Relaxed structures from a DFT study of the MnP-type NiSi(010) / 7 C atoms per nm² / MnP-type NiSi(010) junction

They can include metastable forms and reference structures, such as a clean host or a free molecule. Learned potentials proposed many of the starting structures, and made any amorphous part.

The stack (4 C, 56 Ni and 56 Si atoms), relaxed in r2SCAN under constraints:
116
Lattice="7.5596 0 0 0.6488 7.5317 0 0 0 37" pbc="T T F"
Si 1.579 0.156 6.5
Si 6.043 0.783 6.5
Ni 2.607 2.285 6.5
Ni 0.378 3.708 6.5
Si 5.683 3.921 6.5
Si 2.587 4.549 6.5
Ni 6.711 6.051 6.5
Ni 4.482 7.474 6.5
Ni 0 0 8.172
Si 4.123 1.502 8.172
Si 1.027 2.13 8.172
Ni 6.333 2.343 8.172
Ni 4.104 3.766 8.172
Si 0.668 5.268 8.172
Si 5.132 5.895 8.172
Ni 2.878 6.109 8.172
Si 1.579 0.156 9.844
Si 6.043 0.783 9.844
Ni 2.607 2.285 9.844
Ni 0.378 3.708 9.844
Si 5.683 3.921 9.844
Si 2.587 4.549 9.844
Ni 6.711 6.051 9.844
Ni 4.482 7.474 9.844
Si 4.116 1.507 11.508
Si 1.018 2.127 11.512
Ni 6.323 2.35 11.524
Ni 4.091 3.773 11.504
Si 0.685 5.256 11.518
Si 5.125 5.886 11.501
Ni 2.878 6.107 11.517
Ni 0.652 7.524 11.507
Si 6.032 0.745 13.136
Si 1.595 0.133 13.178
Ni 2.605 2.289 13.171
Ni 0.39 3.718 13.188
Si 5.649 3.962 13.191
Si 2.594 4.557 13.223
Ni 6.706 6.027 13.158
Ni 4.484 7.462 13.174
Ni 6.333 2.356 14.658
Si 4.112 1.558 14.803
Ni 8.203 7.501 14.782
Si 1.04 2.098 14.86
Si 0.608 5.227 14.938
Si 5.144 5.899 14.895
Ni 2.852 6.072 14.934
Ni 4.115 3.807 14.973
Si 5.992 0.731 16.276
Ni 3.842 0.008 16.409
Si 1.554 0.135 16.449
Ni 2.64 2.167 16.548
Ni 0.308 3.554 16.506
Si 2.476 4.411 16.523
Ni 6.724 6.027 16.541
Si 5.631 4.007 16.673
C 6.402 2.298 17.252
C 3.799 1.29 17.879
C 0.714 0.09 18.089
C 2.586 4.957 18.267
Si 7.585 1.685 18.619
Si 5.121 2.223 18.682
Si 1.057 5.928 18.691
Ni 6.583 4.966 18.831
Si 4.347 5.233 18.781
Ni 5.256 7.292 18.848
Ni 1.339 3.493 18.883
Ni 2.322 1.03 18.953
Ni 4.964 3.59 20.442
Ni 6.19 1.272 20.473
Si 2.79 2.681 20.471
Si 7.256 3.404 20.47
Ni 2.726 4.978 20.478
Si 6.805 6.533 20.47
Si 3.737 7.104 20.535
Ni 1.458 7.312 20.573
Si 0.193 1.406 22.135
Si 4.673 2.022 22.132
Si 4.287 5.134 22.138
Si 1.198 5.757 22.145
Ni 2.453 1.173 22.172
Ni 1.237 3.509 22.168
Ni 6.544 4.938 22.154
Ni 5.321 7.282 22.184
Ni 6.172 1.234 23.819
Si 2.753 2.734 23.82
Si 7.202 3.356 23.821
Ni 4.948 3.578 23.823
Ni 2.715 4.996 23.827
Si 6.848 6.495 23.821
Si 3.735 7.116 23.828
Ni 1.482 7.339 23.814
Ni 2.447 1.171 25.488
Si 0.193 1.385 25.488
Si 4.657 2.012 25.488
Ni 1.221 3.514 25.488
Ni 6.551 4.937 25.488
Si 4.298 5.151 25.488
Si 1.202 5.778 25.488
Ni 5.325 7.28 25.488
Ni 6.174 1.229 27.16
Si 2.738 2.731 27.16
Si 7.201 3.359 27.16
Ni 4.948 3.572 27.16
Ni 2.718 4.995 27.16
Si 6.842 6.497 27.16
Si 3.746 7.125 27.16
Ni 1.492 7.338 27.16
Ni 2.447 1.171 28.832
Si 0.193 1.385 28.832
Si 4.657 2.012 28.832
Ni 1.221 3.514 28.832
Ni 6.551 4.937 28.832
Si 4.298 5.151 28.832
Si 1.202 5.778 28.832
Ni 5.325 7.28 28.832

The stack (4 C, 58 Ni and 58 Si atoms), relaxed in r2SCAN under constraints:
120
Lattice="7.5596 0 0 0.6488 7.5317 0 0 0 37" pbc="T T F"
Si 1.579 0.156 6.5
Si 6.043 0.783 6.5
Ni 2.607 2.285 6.5
Ni 0.378 3.708 6.5
Si 5.683 3.921 6.5
Si 2.587 4.549 6.5
Ni 6.711 6.051 6.5
Ni 4.482 7.474 6.5
Ni 0 0 8.172
Si 4.123 1.502 8.172
Si 1.027 2.13 8.172
Ni 6.333 2.343 8.172
Ni 4.104 3.766 8.172
Si 0.668 5.268 8.172
Si 5.132 5.895 8.172
Ni 2.878 6.109 8.172
Si 1.579 0.156 9.844
Si 6.043 0.783 9.844
Ni 2.607 2.285 9.844
Ni 0.378 3.708 9.844
Si 5.683 3.921 9.844
Si 2.587 4.549 9.844
Ni 6.711 6.051 9.844
Ni 4.482 7.474 9.844
Ni 0.001 0.009 11.527
Si 4.125 1.502 11.512
Si 1.029 2.128 11.513
Ni 6.327 2.341 11.513
Ni 4.1 3.77 11.516
Si 0.678 5.28 11.501
Si 5.132 5.893 11.514
Ni 2.881 6.12 11.494
Si 1.598 0.126 13.189
Si 6.029 0.786 13.198
Ni 2.613 2.297 13.18
Ni 0.368 3.713 13.152
Si 5.68 3.914 13.184
Si 2.58 4.58 13.178
Ni 6.725 6.052 13.18
Ni 4.482 7.471 13.184
Si 0.964 2.16 14.776
Si 0.695 5.247 14.844
Si 5.171 5.913 14.843
Ni 0.669 7.526 14.843
Si 4.09 1.481 14.895
Ni 6.263 2.302 14.888
Ni 4.113 3.816 14.851
Ni 2.87 6.1 14.933
Ni 2.572 2.62 16.336
C 3.124 4.558 16.346
Si 1.676 0.409 16.369
Ni 7.836 3.651 16.421
Ni 6.78 5.963 16.446
Si 6.012 0.65 16.528
Si 5.625 3.961 16.55
Ni 4.463 7.333 16.587
C 3.165 5.693 17.131
Si 4.089 1.64 18.145
Ni 6.578 2.11 18.135
Si 1.215 2.21 18.112
C 5.005 3.272 18.134
Si 0.501 5.085 18.105
Ni 0.842 7.415 18.08
C 2.265 5.838 18.295
Si 5.671 3.932 19.724
Si 6.159 0.682 19.794
Si 2.522 4.591 19.817
Ni 6.799 5.972 19.8
Si 2.351 7.505 19.762
Ni 3.952 0.057 19.861
Ni 2.597 2.263 19.876
Ni 0.385 3.633 19.88
Ni 6.347 2.344 21.435
Ni 4.12 3.797 21.408
Si 5.162 5.907 21.377
Si 4.182 1.545 21.48
Si 1.024 2.06 21.497
Si 0.713 5.251 21.472
Ni 2.926 6.105 21.509
Ni 0.708 7.494 21.463
Si 1.627 0.146 23.141
Si 6.084 0.774 23.104
Ni 2.642 2.274 23.121
Ni 0.399 3.694 23.127
Si 5.696 3.923 23.097
Si 2.618 4.527 23.138
Ni 6.737 6.034 23.091
Ni 4.534 7.465 23.119
Si 4.163 1.491 24.786
Si 1.057 2.121 24.788
Ni 6.362 2.338 24.783
Ni 4.138 3.757 24.791
Si 0.694 5.261 24.787
Si 5.172 5.882 24.78
Ni 2.914 6.099 24.79
Ni 0.677 7.524 24.788
Si 1.614 0.144 26.454
Si 6.077 0.772 26.454
Ni 2.641 2.274 26.454
Ni 0.412 3.697 26.454
Si 5.718 3.91 26.454
Si 2.622 4.538 26.454
Ni 6.745 6.04 26.454
Ni 4.516 7.463 26.454
Si 4.158 1.491 28.126
Si 1.062 2.119 28.126
Ni 6.368 2.332 28.126
Ni 4.139 3.755 28.126
Si 0.702 5.257 28.126
Si 5.166 5.884 28.126
Ni 2.912 6.098 28.126
Ni 0.683 7.521 28.126
Si 1.614 0.144 29.798
Si 6.077 0.772 29.798
Ni 2.641 2.274 29.798
Ni 0.412 3.697 29.798
Si 5.718 3.91 29.798
Si 2.622 4.538 29.798
Ni 6.745 6.04 29.798
Ni 4.516 7.463 29.798

The stack (4 C, 59 Ni and 59 Si atoms), relaxed in r2SCAN under constraints:
122
Lattice="7.5596 0 0 0.6488 7.5317 0 0 0 37" pbc="T T F"
Si 1.579 0.156 6.5
Si 6.043 0.783 6.5
Ni 2.607 2.285 6.5
Ni 0.378 3.708 6.5
Si 5.683 3.921 6.5
Si 2.587 4.549 6.5
Ni 6.711 6.051 6.5
Ni 4.482 7.474 6.5
Ni 0 0 8.172
Si 4.123 1.502 8.172
Si 1.027 2.13 8.172
Ni 6.333 2.343 8.172
Ni 4.104 3.766 8.172
Si 0.668 5.268 8.172
Si 5.132 5.895 8.172
Ni 2.878 6.109 8.172
Si 1.579 0.156 9.844
Si 6.043 0.783 9.844
Ni 2.607 2.285 9.844
Ni 0.378 3.708 9.844
Si 5.683 3.921 9.844
Si 2.587 4.549 9.844
Ni 6.711 6.051 9.844
Ni 4.482 7.474 9.844
Ni 7.548 0.006 11.509
Si 4.145 1.494 11.512
Si 1.013 2.12 11.494
Ni 6.328 2.351 11.51
Ni 4.114 3.766 11.528
Si 0.66 5.274 11.512
Si 5.133 5.888 11.518
Ni 2.876 6.116 11.5
Ni 2.606 2.259 13.113
Si 2.569 4.544 13.149
Si 1.587 0.166 13.167
Si 6.056 0.812 13.215
Ni 0.39 3.708 13.171
Si 5.703 3.896 13.228
Ni 6.703 6.068 13.173
Ni 4.495 7.467 13.189
Ni 4.016 3.767 14.719
Ni 0.014 0.024 14.838
Si 1.068 2.094 14.829
Si 0.658 5.291 14.815
Si 5.084 5.832 14.838
Ni 2.855 6.126 14.833
Si 4.18 1.471 14.867
Ni 6.333 2.345 14.899
Ni 6.694 6.063 16.319
Ni 2.712 2.187 16.416
Ni 0.339 3.708 16.363
Si 2.545 4.451 16.395
Si 1.588 0.188 16.512
Si 6.175 0.771 16.683
Ni 4.564 7.512 16.769
C 6.328 2.653 17.059
C 5.209 3.428 17.649
Si 5.037 5.318 17.753
C 4.025 2.763 17.983
Si 0.61 5.262 18.041
Ni 2.826 5.902 18.1
C 3.551 1.51 18.199
Si 7.501 2.956 18.534
Ni 2.236 3.349 18.548
Si 0.506 0.116 18.596
Ni 6.541 6.893 18.58
Si 2.958 1.384 20.004
Ni 4.758 5.697 20.112
Si 6.026 0.876 20.202
Ni 0.701 1.74 20.212
Si 2.621 4.825 20.181
Si 6.965 5.219 20.176
Ni 6.039 3.131 20.285
Ni 2.485 7.023 20.399
Ni 4.487 1.722 21.729
Ni 2.325 3.132 21.718
Si 4.504 4.031 21.727
Ni 1.027 5.435 21.824
Si 0.321 0.194 21.892
Si 7.625 3.333 21.855
Ni 6.376 6.878 21.894
Si 4.163 7.137 21.862
Si 2.572 4.66 23.448
Si 5.986 0.952 23.488
Si 2.941 1.59 23.451
Ni 0.674 1.764 23.522
Ni 5.982 3.198 23.474
Si 7.028 5.29 23.499
Ni 4.769 5.521 23.503
Ni 2.551 6.947 23.479
Ni 2.273 3.125 25.146
Ni 6.376 6.892 25.144
Si 4.119 7.12 25.146
Si 0.376 0.192 25.159
Ni 4.5 1.709 25.161
Si 7.571 3.344 25.154
Si 4.47 3.966 25.159
Ni 1.053 5.464 25.156
Si 6.014 0.922 26.82
Si 2.918 1.55 26.82
Ni 0.665 1.763 26.82
Ni 5.995 3.186 26.82
Si 2.559 4.688 26.82
Si 7.023 5.315 26.82
Ni 4.769 5.529 26.82
Ni 2.54 6.952 26.82
Si 0.374 0.203 28.492
Ni 4.498 1.705 28.492
Ni 2.268 3.128 28.492
Si 7.574 3.341 28.492
Si 4.478 3.969 28.492
Ni 1.042 5.471 28.492
Ni 6.373 6.894 28.492
Si 4.119 7.107 28.492
Si 6.014 0.922 30.164
Si 2.918 1.55 30.164
Ni 0.665 1.763 30.164
Ni 5.995 3.186 30.164
Si 2.559 4.688 30.164
Si 7.023 5.315 30.164
Ni 4.769 5.529 30.164
Ni 2.54 6.952 30.164

The stack (4 C, 55 Ni and 55 Si atoms), relaxed in r2SCAN under constraints:
114
Lattice="7.5596 0 0 0.6488 7.5317 0 0 0 37" pbc="T T F"
Si 1.579 0.156 6.5
Si 6.043 0.783 6.5
Ni 2.607 2.285 6.5
Ni 0.378 3.708 6.5
Si 5.683 3.921 6.5
Si 2.587 4.549 6.5
Ni 6.711 6.051 6.5
Ni 4.482 7.474 6.5
Ni 0 0 8.172
Si 4.123 1.502 8.172
Si 1.027 2.13 8.172
Ni 6.333 2.343 8.172
Ni 4.104 3.766 8.172
Si 0.668 5.268 8.172
Si 5.132 5.895 8.172
Ni 2.878 6.109 8.172
Si 1.579 0.156 9.844
Si 6.043 0.783 9.844
Ni 2.607 2.285 9.844
Ni 0.378 3.708 9.844
Si 5.683 3.921 9.844
Si 2.587 4.549 9.844
Ni 6.711 6.051 9.844
Ni 4.482 7.474 9.844
Ni 0.004 0.004 11.53
Si 4.135 1.518 11.495
Si 1.013 2.129 11.509
Ni 6.326 2.36 11.505
Ni 4.102 3.776 11.512
Si 0.689 5.254 11.519
Si 5.125 5.869 11.495
Ni 2.876 6.107 11.497
Ni 2.599 2.272 13.15
Ni 6.711 6.064 13.11
Ni 4.487 7.475 13.122
Si 1.609 0.156 13.183
Si 6.002 0.828 13.192
Ni 0.407 3.696 13.191
Si 5.698 3.907 13.221
Si 2.639 4.527 13.212
Ni 7.514 0.023 14.679
Si 4.105 1.536 14.792
Si 0.689 5.333 14.759
Si 5.167 5.913 14.788
Ni 2.91 6.094 14.814
Si 1.071 2.019 14.947
Ni 6.281 2.364 14.881
Ni 4.133 3.815 14.904
Ni 0.336 3.782 16.257
Ni 6.69 6.161 16.383
Ni 2.783 2.241 16.522
Si 2.477 4.522 16.523
C 6.006 3.186 16.613
Si 3.744 0.038 16.668
Si 1.091 7.387 16.837
C 5.993 4.516 16.933
C 2.804 6.517 16.902
C 0.134 1.147 18.136
Si 6.164 2.186 18.239
Ni 4.115 1.205 18.606
Si 1.893 1.559 18.644
Ni 0.684 4.992 18.577
Ni 2.846 3.593 18.665
Si 5.992 5.232 18.665
Si 2.843 5.84 18.656
Ni 6.985 7.289 18.696
Si 4.409 2.784 20.195
Si 1.232 3.451 20.224
Ni 6.556 3.605 20.186
Ni 4.352 5.057 20.213
Si 5.335 7.204 20.212
Ni 0.242 1.271 20.267
Si 0.94 6.507 20.25
Ni 3.11 7.412 20.287
Ni 4.076 1.235 21.916
Si 1.812 1.455 21.899
Si 6.289 2.063 21.872
Ni 2.855 3.564 21.895
Ni 0.622 4.974 21.945
Si 5.923 5.186 21.884
Si 2.83 5.821 21.918
Ni 6.94 7.318 21.875
Ni 0.235 1.287 23.575
Si 4.374 2.788 23.567
Si 1.276 3.399 23.571
Ni 6.574 3.62 23.567
Ni 4.347 5.048 23.574
Si 0.91 6.561 23.57
Si 5.378 7.17 23.554
Ni 3.116 7.398 23.567
Ni 4.076 1.221 25.233
Si 1.823 1.435 25.233
Si 6.286 2.062 25.233
Ni 2.85 3.564 25.233
Ni 0.621 4.987 25.233
Si 5.927 5.2 25.233
Si 2.831 5.828 25.233
Ni 6.954 7.33 25.233
Ni 0.243 1.279 26.905
Si 4.367 2.781 26.905
Si 1.271 3.409 26.905
Ni 6.577 3.622 26.905
Ni 4.348 5.045 26.905
Si 0.911 6.547 26.905
Si 5.375 7.174 26.905
Ni 3.121 7.388 26.905
Ni 4.076 1.221 28.577
Si 1.823 1.435 28.577
Si 6.286 2.062 28.577
Ni 2.85 3.564 28.577
Ni 0.621 4.987 28.577
Si 5.927 5.2 28.577
Si 2.831 5.828 28.577
Ni 6.954 7.33 28.577

The stack (4 C, 55 Ni and 55 Si atoms), relaxed in r2SCAN under constraints:
114
Lattice="7.5596 0 0 0.6488 7.5317 0 0 0 37" pbc="T T F"
Si 1.579 0.156 6.5
Si 6.043 0.783 6.5
Ni 2.607 2.285 6.5
Ni 0.378 3.708 6.5
Si 5.683 3.921 6.5
Si 2.587 4.549 6.5
Ni 6.711 6.051 6.5
Ni 4.482 7.474 6.5
Ni 0 0 8.172
Si 4.123 1.502 8.172
Si 1.027 2.13 8.172
Ni 6.333 2.343 8.172
Ni 4.104 3.766 8.172
Si 0.668 5.268 8.172
Si 5.132 5.895 8.172
Ni 2.878 6.109 8.172
Si 1.579 0.156 9.844
Si 6.043 0.783 9.844
Ni 2.607 2.285 9.844
Ni 0.378 3.708 9.844
Si 5.683 3.921 9.844
Si 2.587 4.549 9.844
Ni 6.711 6.051 9.844
Ni 4.482 7.474 9.844
Ni 7.555 0.006 11.509
Si 4.128 1.515 11.501
Si 1.033 2.132 11.516
Ni 6.331 2.344 11.511
Ni 4.106 3.77 11.508
Si 0.655 5.277 11.513
Si 5.146 5.887 11.522
Ni 2.874 6.106 11.511
Ni 4.477 7.477 13.131
Si 1.567 0.185 13.16
Si 6.043 0.791 13.197
Ni 2.613 2.272 13.203
Ni 0.379 3.703 13.17
Si 5.693 3.909 13.183
Si 2.578 4.527 13.163
Ni 6.71 6.045 13.222
Ni 0.002 0.005 14.849
Si 0.978 2.154 14.849
Ni 4.13 3.719 14.848
Si 5.05 5.893 14.82
Ni 2.848 6.152 14.757
Si 4.174 1.447 14.861
Ni 6.324 2.355 14.905
Si 0.667 5.244 14.883
Si 2.629 4.537 16.315
Ni 6.656 5.989 16.339
Ni 2.579 2.17 16.411
Si 1.575 0.074 16.538
Si 6.154 0.686 16.56
Si 5.673 3.941 16.609
Ni 4.608 7.5 16.578
Ni 0.441 3.8 16.702
C 3.08 5.656 17.918
C 4.286 6.385 18.117
Si 4.157 1.632 18.224
Si 1.17 2.041 18.212
Ni 6.525 2.154 18.218
Si 7.835 5.703 18.196
C 1.928 6.579 18.173
C 4.945 3.452 18.298
Ni 2.913 3.636 18.341
Ni 0.554 3.804 19.526
Ni 4.399 5.093 19.56
Ni 4.64 7.447 19.773
Si 6.214 0.603 19.883
Si 2.267 7.431 19.874
Si 5.953 3.611 20.007
Ni 2.565 1.952 20.093
Ni 6.731 5.882 20.134
Si 2.519 4.186 20.443
Si 4.203 1.226 21.63
Si 0.64 5.082 21.622
Ni 0.691 7.374 21.613
Si 1.012 1.938 21.694
Ni 6.344 2.125 21.719
Ni 4.215 3.511 21.705
Si 5.126 5.8 21.681
Ni 2.898 5.99 21.676
Ni 2.655 2.086 23.321
Ni 0.431 3.515 23.342
Si 2.638 4.357 23.331
Ni 6.757 5.849 23.304
Si 2.247 7.504 23.333
Si 6.07 0.571 23.36
Si 5.746 3.733 23.358
Ni 4.504 7.277 23.358
Si 4.164 1.307 25.007
Si 1.068 1.935 25.007
Ni 6.374 2.148 25.007
Ni 4.145 3.571 25.007
Si 0.708 5.073 25.007
Si 5.172 5.701 25.007
Ni 2.918 5.914 25.007
Ni 0.689 7.337 25.007
Si 6.083 0.588 26.679
Ni 2.647 2.09 26.679
Ni 0.418 3.513 26.679
Si 5.724 3.727 26.679
Si 2.628 4.354 26.679
Ni 6.751 5.856 26.679
Ni 4.522 7.279 26.679
Si 2.268 7.492 26.679
Si 4.164 1.307 28.351
Si 1.068 1.935 28.351
Ni 6.374 2.148 28.351
Ni 4.145 3.571 28.351
Si 0.708 5.073 28.351
Si 5.172 5.701 28.351
Ni 2.918 5.914 28.351
Ni 0.689 7.337 28.351

One of the parted halves (2 C, 28 Ni and 28 Si atoms), relaxed in r2SCAN with the first 24 atoms held:
58
Lattice="7.5596 0 0 0.6488 7.5317 0 0 0 37" pbc="T T F"
Si 1.579 0.156 6.5
Si 6.043 0.783 6.5
Ni 2.607 2.285 6.5
Ni 0.378 3.708 6.5
Si 5.683 3.921 6.5
Si 2.587 4.549 6.5
Ni 6.711 6.051 6.5
Ni 4.482 7.474 6.5
Ni 0 0 8.172
Si 4.123 1.502 8.172
Si 1.027 2.13 8.172
Ni 6.333 2.343 8.172
Ni 4.104 3.766 8.172
Si 0.668 5.268 8.172
Si 5.132 5.895 8.172
Ni 2.878 6.109 8.172
Si 1.579 0.156 9.844
Si 6.043 0.783 9.844
Ni 2.607 2.285 9.844
Ni 0.378 3.708 9.844
Si 5.683 3.921 9.844
Si 2.587 4.549 9.844
Ni 6.711 6.051 9.844
Ni 4.482 7.474 9.844
Ni 7.557 0.001 11.495
Si 4.133 1.496 11.514
Si 1.015 2.127 11.508
Ni 6.325 2.346 11.512
Ni 4.101 3.767 11.495
Si 0.677 5.262 11.514
Si 5.119 5.892 11.508
Ni 2.87 6.112 11.513
Ni 2.603 2.287 13.137
Ni 6.707 6.053 13.137
Si 1.585 0.163 13.18
Si 6.049 0.791 13.194
Ni 0.385 3.705 13.187
Si 5.689 3.929 13.18
Si 2.594 4.556 13.195
Ni 4.49 7.471 13.186
Ni 7.555 0.02 14.787
Si 4.134 1.53 14.819
Ni 4.099 3.786 14.787
Si 0.679 5.296 14.819
Si 1.044 2.12 14.875
Ni 6.328 2.355 14.88
Si 5.148 5.886 14.875
Ni 2.873 6.12 14.88
Ni 2.666 2.245 16.415
Ni 0.434 3.729 16.363
Ni 6.77 6.011 16.415
Ni 4.539 7.495 16.363
Si 1.598 0.222 16.531
Si 5.702 3.989 16.532
Si 5.978 0.839 16.583
Si 2.522 4.604 16.583
C 3.966 3.601 16.967
C 8.071 7.366 16.966

One of the parted halves (3 C, 28 Ni and 27 Si atoms), relaxed in r2SCAN with the first 24 atoms held:
58
Lattice="7.5596 0 0 0.6488 7.5317 0 0 0 37" pbc="T T F"
Si 1.579 0.156 6.5
Si 6.043 0.783 6.5
Ni 2.607 2.285 6.5
Ni 0.378 3.708 6.5
Si 5.683 3.921 6.5
Si 2.587 4.549 6.5
Ni 6.711 6.051 6.5
Ni 4.482 7.474 6.5
Ni 0 0 8.172
Si 4.123 1.502 8.172
Si 1.027 2.13 8.172
Ni 6.333 2.343 8.172
Ni 4.104 3.766 8.172
Si 0.668 5.268 8.172
Si 5.132 5.895 8.172
Ni 2.878 6.109 8.172
Si 1.579 0.156 9.844
Si 6.043 0.783 9.844
Ni 2.607 2.285 9.844
Ni 0.378 3.708 9.844
Si 5.683 3.921 9.844
Si 2.587 4.549 9.844
Ni 6.711 6.051 9.844
Ni 4.482 7.474 9.844
Ni 7.556 0.004 11.512
Si 4.139 1.506 11.51
Si 1.018 2.114 11.5
Ni 6.331 2.347 11.495
Ni 4.105 3.772 11.518
Si 0.665 5.28 11.506
Si 5.144 5.89 11.518
Ni 2.878 6.114 11.492
Ni 2.589 2.249 13.137
Ni 0.382 3.714 13.143
Si 1.562 0.14 13.198
Si 6.059 0.779 13.192
Si 5.685 3.925 13.195
Si 2.569 4.539 13.16
Ni 6.721 6.048 13.2
Ni 4.502 7.472 13.151
Ni 4.027 3.771 14.738
Si 4.142 1.507 14.843
Si 1.033 2.106 14.8
Ni 6.344 2.367 14.77
Si 5.097 5.808 14.828
Ni 2.857 6.137 14.775
Si 0.715 5.273 14.852
Ni 7.53 0.012 14.975
Ni 2.618 2.233 16.334
Ni 0.532 3.686 16.396
Ni 6.637 5.757 16.42
Ni 4.569 7.395 16.389
Si 5.943 0.837 16.491
Si 2.646 4.524 16.506
Si 1.59 0.234 16.609
C 6.334 2.647 16.924
C 6.287 3.954 16.891
C 3.116 6.233 16.963

One of the parted halves (1 C, 28 Ni and 29 Si atoms), relaxed in r2SCAN with the first 24 atoms held:
58
Lattice="7.5596 0 0 0.6488 7.5317 0 0 0 37" pbc="T T F"
Ni 2.477 1.416 25.259
Si 0.223 1.63 25.259
Si 4.687 2.257 25.259
Ni 1.251 3.759 25.259
Ni 6.581 5.182 25.259
Si 4.327 5.396 25.259
Si 1.231 6.023 25.259
Ni 5.355 7.525 25.259
Ni 0.873 0.051 26.931
Ni 6.204 1.474 26.931
Si 2.767 2.976 26.931
Si 7.231 3.604 26.931
Ni 4.977 3.817 26.931
Ni 2.748 5.24 26.931
Si 6.872 6.742 26.931
Si 3.776 7.37 26.931
Ni 2.477 1.416 28.603
Si 0.223 1.63 28.603
Si 4.687 2.257 28.603
Ni 1.251 3.759 28.603
Ni 6.581 5.182 28.603
Si 4.327 5.396 28.603
Si 1.231 6.023 28.603
Ni 5.355 7.525 28.603
Si 6.28 3.276 17.638
C 2.594 5.071 18.103
Si 1.171 6.122 18.449
Si 4.328 5.459 18.486
Si 0.278 1.683 18.628
Si 4.532 2.106 18.62
Ni 6.608 5.224 18.634
Ni 1.299 3.732 18.677
Ni 2.465 1.348 18.796
Ni 5.333 7.433 18.843
Ni 4.986 3.799 20.19
Ni 0.836 0.057 20.266
Ni 6.205 1.486 20.261
Si 2.756 3.003 20.256
Si 7.261 3.623 20.252
Ni 2.738 5.263 20.286
Si 6.911 6.747 20.285
Si 3.723 7.33 20.319
Ni 2.48 1.428 21.934
Si 0.217 1.65 21.92
Si 4.697 2.263 21.899
Ni 6.583 5.167 21.923
Si 4.328 5.368 21.904
Si 1.236 6.017 21.92
Ni 5.351 7.519 21.949
Ni 1.256 3.76 21.977
Ni 0.867 0.052 23.587
Ni 6.198 1.477 23.592
Si 2.783 2.979 23.597
Si 7.219 3.598 23.608
Ni 4.97 3.822 23.588
Ni 2.748 5.244 23.611
Si 6.875 6.737 23.586
Si 3.769 7.362 23.592

One of the parted halves (1 C, 28 Ni and 28 Si atoms), relaxed in r2SCAN with the first 24 atoms held:
57
Lattice="7.5596 0 0 0.6488 7.5317 0 0 0 37" pbc="T T F"
Si 1.579 0.156 6.5
Si 6.043 0.783 6.5
Ni 2.607 2.285 6.5
Ni 0.378 3.708 6.5
Si 5.683 3.921 6.5
Si 2.587 4.549 6.5
Ni 6.711 6.051 6.5
Ni 4.482 7.474 6.5
Ni 0 0 8.172
Si 4.123 1.502 8.172
Si 1.027 2.13 8.172
Ni 6.333 2.343 8.172
Ni 4.104 3.766 8.172
Si 0.668 5.268 8.172
Si 5.132 5.895 8.172
Ni 2.878 6.109 8.172
Si 1.579 0.156 9.844
Si 6.043 0.783 9.844
Ni 2.607 2.285 9.844
Ni 0.378 3.708 9.844
Si 5.683 3.921 9.844
Si 2.587 4.549 9.844
Ni 6.711 6.051 9.844
Ni 4.482 7.474 9.844
Ni 7.557 0.005 11.491
Si 4.124 1.5 11.518
Si 1.024 2.117 11.505
Ni 6.327 2.343 11.51
Ni 4.1 3.771 11.524
Si 0.683 5.278 11.495
Si 5.123 5.895 11.502
Ni 2.873 6.118 11.516
Ni 0.387 3.711 13.134
Ni 6.715 6.049 13.135
Si 1.576 0.145 13.192
Si 6.045 0.774 13.177
Ni 2.596 2.284 13.164
Si 5.698 3.942 13.171
Si 2.587 4.562 13.203
Ni 4.481 7.466 13.184
Ni 7.543 0.016 14.801
Si 4.153 1.516 14.815
Si 0.989 2.11 14.825
Ni 6.31 2.349 14.828
Ni 4.122 3.77 14.812
Si 0.651 5.283 14.832
Si 5.152 5.902 14.873
Ni 2.884 6.105 14.897
Ni 2.617 2.225 16.304
Ni 0.403 3.67 16.344
Si 5.746 4.006 16.426
Si 2.511 4.459 16.403
Ni 6.759 6.026 16.43
Ni 4.524 7.505 16.368
Si 1.583 0.195 16.567
Si 5.965 0.867 16.621
C 8.051 7.372 16.972

One of the parted halves (3 C, 28 Ni and 28 Si atoms), relaxed in r2SCAN with the first 24 atoms held:
59
Lattice="7.5596 0 0 0.6488 7.5317 0 0 0 37" pbc="T T F"
Ni 2.477 1.416 25.259
Si 0.223 1.63 25.259
Si 4.687 2.257 25.259
Ni 1.251 3.759 25.259
Ni 6.581 5.182 25.259
Si 4.327 5.396 25.259
Si 1.231 6.023 25.259
Ni 5.355 7.525 25.259
Ni 0.873 0.051 26.931
Ni 6.204 1.474 26.931
Si 2.767 2.976 26.931
Si 7.231 3.604 26.931
Ni 4.977 3.817 26.931
Ni 2.748 5.24 26.931
Si 6.872 6.742 26.931
Si 3.776 7.37 26.931
Ni 2.477 1.416 28.603
Si 0.223 1.63 28.603
Si 4.687 2.257 28.603
Ni 1.251 3.759 28.603
Ni 6.581 5.182 28.603
Si 4.327 5.396 28.603
Si 1.231 6.023 28.603
Ni 5.355 7.525 28.603
C 5.878 1.394 18.071
C 1.1 0.296 18.2
C 2.654 4.952 18.218
Si 7.635 1.781 18.277
Si 1.218 6.103 18.296
Si 4.498 2.385 18.581
Si 4.374 5.431 18.603
Ni 2.518 1.406 18.729
Ni 1.271 3.691 18.65
Ni 6.692 5.21 18.746
Ni 5.383 7.489 18.684
Si 7.259 3.563 20.227
Ni 0.848 0.075 20.291
Ni 6.178 1.515 20.271
Si 2.76 2.982 20.294
Ni 4.996 3.842 20.272
Ni 2.731 5.238 20.323
Si 6.9 6.781 20.26
Si 3.779 7.355 20.252
Si 0.213 1.631 21.901
Si 4.692 2.254 21.918
Ni 6.596 5.184 21.912
Si 4.333 5.405 21.925
Si 1.233 6.03 21.908
Ni 2.486 1.415 21.962
Ni 1.24 3.754 21.965
Ni 5.356 7.517 21.961
Ni 0.866 0.054 23.593
Ni 6.203 1.474 23.605
Si 2.781 2.978 23.598
Si 7.22 3.596 23.593
Ni 4.974 3.823 23.594
Ni 2.744 5.243 23.605
Si 6.881 6.735 23.585
Si 3.769 7.361 23.599
